Relaxed structures from a DFT study of a free-standing (101) film of 8 cation layers cut from non-polar orthorhombic (Pbcn) HfO2; indexed on a 4.9 × 5.7 × 5.2 Å cell, with 3 H2O taken up on each face per 41 Å² cell

They can include metastable forms, forms that only their symmetry keeps from distorting, and reference structures, such as a clean host or a free molecule. Many lattices were held, and may come from another functional. Learned potentials proposed many of the starting structures, and made any amorphous part.

A film (12 H, 16 Hf and 38 O atoms), relaxed in r2SCAN+rVV10:
66
Lattice="5.7082 0 0 0 7.1478 0 0 0 32.1" pbc="T T F"
H 1.707 5.074 7.015
H 5.238 2.277 7.508
O 2.04 4.631 7.796
H 2.181 3.078 7.894
O 2.242 2.109 8.205
H 3.215 1.91 8.306
O 4.969 2.132 8.419
H 4.296 6.651 9.129
H 4.016 3.578 9.217
O 0.622 6.849 9.434
O 3.446 6.787 9.583
Hf 1.827 5.309 9.726
Hf 0.813 1.645 9.785
O 3.574 4.013 9.976
O 0.67 3.75 10.257
O 5.031 1.684 11.21
O 2.168 1.478 11.375
Hf 3.799 0.102 11.608
Hf 4.766 3.729 11.628
O 2.257 5.802 11.749
O 5.099 5.726 11.985
O 0.609 3.617 13.058
O 3.474 3.417 13.179
Hf 1.843 2.033 13.349
Hf 1.039 5.634 13.373
O 3.431 0.592 13.569
O 0.596 0.467 13.739
O 5.116 5.5 14.803
O 2.265 5.341 14.968
Hf 4.683 0.342 15.17
Hf 3.881 3.919 15.156
O 2.258 2.504 15.337
O 5.107 2.34 15.525
O 0.606 0.242 16.575
O 3.455 0.078 16.762
Hf 1.031 2.24 16.929
Hf 1.832 5.811 16.943
O 3.449 4.39 17.131
O 0.598 4.23 17.296
O 5.118 2.115 18.361
O 2.282 1.991 18.53
Hf 4.675 4.096 18.726
Hf 3.871 0.55 18.75
O 2.24 6.313 18.92
O 5.105 6.113 19.041
O 0.614 4.005 20.115
O 3.457 3.929 20.35
Hf 1.914 2.481 20.491
Hf 0.948 6.002 20.471
O 3.546 1.104 20.724
O 0.683 0.898 20.889
O 5.044 5.98 21.841
O 2.139 5.717 22.124
Hf 4.9 0.936 22.313
Hf 3.886 4.422 22.374
O 2.268 2.944 22.516
O 5.091 2.881 22.665
H 1.697 6.151 22.884
H 1.418 3.079 22.97
O 0.744 0.452 23.68
H 2.497 0.673 23.791
O 3.47 0.474 23.893
H 3.532 6.654 24.205
O 3.674 5.1 24.304
H 0.476 0.311 24.592
H 4.011 4.659 25.085

A film (12 H, 16 Hf and 38 O atoms), relaxed in r2SCAN+rVV10:
66
Lattice="5.7082 0 0 0 7.1478 0 0 0 32.1" pbc="T T F"
H 1.875 5.361 7.016
O 1.852 4.779 7.777
H 2.184 2.977 7.871
H 5.154 3.068 7.964
H 4.111 1.947 8.246
O 5.089 2.128 8.181
O 2.373 2.191 8.427
H 4.246 6.619 9.127
H 3.195 3.23 9.487
O 0.528 6.914 9.464
O 3.403 6.764 9.59
Hf 1.73 5.357 9.714
Hf 0.941 1.666 9.808
O 3.409 4.007 10.063
O 0.577 3.755 10.168
O 5.01 1.69 11.163
O 2.185 1.508 11.391
Hf 3.816 0.091 11.604
Hf 4.727 3.694 11.595
O 2.2 5.876 11.748
O 5.074 5.696 11.965
O 0.599 3.602 13.024
O 3.461 3.419 13.187
Hf 1.834 2.031 13.374
Hf 1.017 5.619 13.362
O 3.434 0.597 13.562
O 0.581 0.461 13.726
O 5.1 5.502 14.799
O 2.246 5.337 14.962
Hf 4.675 0.346 15.166
Hf 3.871 3.924 15.152
O 2.249 2.503 15.347
O 5.101 2.345 15.518
O 0.596 0.246 16.571
O 3.444 0.08 16.758
Hf 1.013 2.244 16.935
Hf 1.82 5.814 16.936
O 3.434 4.394 17.13
O 0.582 4.236 17.294
O 5.1 2.12 18.358
O 2.267 1.994 18.531
Hf 3.854 0.553 18.747
Hf 4.659 4.103 18.725
O 2.224 6.317 18.916
O 5.09 6.118 19.041
O 0.6 4.009 20.112
O 3.442 3.933 20.35
Hf 1.901 2.485 20.492
Hf 0.935 6.005 20.468
O 3.532 1.107 20.722
O 0.669 0.902 20.887
O 5.031 5.984 21.84
O 2.127 5.72 22.121
Hf 4.886 0.94 22.31
Hf 3.874 4.426 22.373
O 2.255 2.947 22.517
O 5.079 2.885 22.661
H 1.683 6.155 22.88
H 1.406 3.082 22.971
O 0.731 0.455 23.678
H 2.483 0.675 23.789
O 3.457 0.477 23.891
H 3.519 6.657 24.203
O 3.662 5.104 24.303
H 0.463 0.311 24.589
H 3.997 4.661 25.084

A film (12 H, 16 Hf and 38 O atoms), relaxed in r2SCAN+rVV10:
66
Lattice="5.7082 0 0 0 7.1478 0 0 0 32.1" pbc="T T F"
H 1.888 5.364 7.02
O 1.864 4.782 7.781
H 2.192 2.981 7.876
H 5.159 3.073 7.974
O 5.095 2.133 8.189
H 4.117 1.951 8.253
O 2.381 2.195 8.431
H 4.254 6.621 9.128
H 3.203 3.234 9.492
O 0.536 6.917 9.466
O 3.411 6.767 9.592
Hf 1.738 5.359 9.718
Hf 0.949 1.669 9.813
O 3.417 4.01 10.068
O 0.585 3.758 10.172
O 5.02 1.692 11.169
O 2.195 1.511 11.395
Hf 3.826 0.092 11.605
Hf 4.735 3.697 11.6
O 2.21 5.879 11.751
O 5.084 5.698 11.969
O 0.608 3.603 13.027
O 3.471 3.421 13.193
Hf 1.845 2.034 13.378
Hf 1.028 5.618 13.365
O 3.444 0.6 13.563
O 0.594 0.462 13.73
O 5.111 5.501 14.802
O 2.255 5.338 14.964
Hf 4.687 0.347 15.162
Hf 3.877 3.927 15.161
O 2.255 2.506 15.353
O 5.105 2.346 15.523
O 0.596 0.246 16.58
O 3.447 0.085 16.749
Hf 1.014 2.245 16.94
Hf 1.825 5.813 16.941
O 3.447 4.401 17.137
O 0.592 4.238 17.301
O 5.108 2.129 18.371
O 2.257 1.992 18.539
Hf 3.856 0.558 18.724
Hf 4.674 4.121 18.737
O 2.231 6.318 18.909
O 5.093 6.136 19.076
O 0.618 4.04 20.134
O 3.492 3.861 20.351
Hf 1.876 2.499 20.497
Hf 0.967 6.042 20.502
O 3.507 1.081 20.707
O 0.681 0.898 20.933
O 5.118 5.981 21.931
O 2.286 5.729 22.033
Hf 4.752 0.921 22.289
Hf 3.965 4.379 22.384
O 2.291 2.971 22.51
O 5.166 2.821 22.636
H 2.498 6.504 22.61
H 1.449 3.117 22.975
O 3.321 0.395 23.672
O 0.605 0.46 23.915
H 1.584 0.64 23.85
H 0.541 6.668 24.133
H 3.509 6.756 24.227
O 3.838 4.955 24.321
H 3.816 4.371 25.08
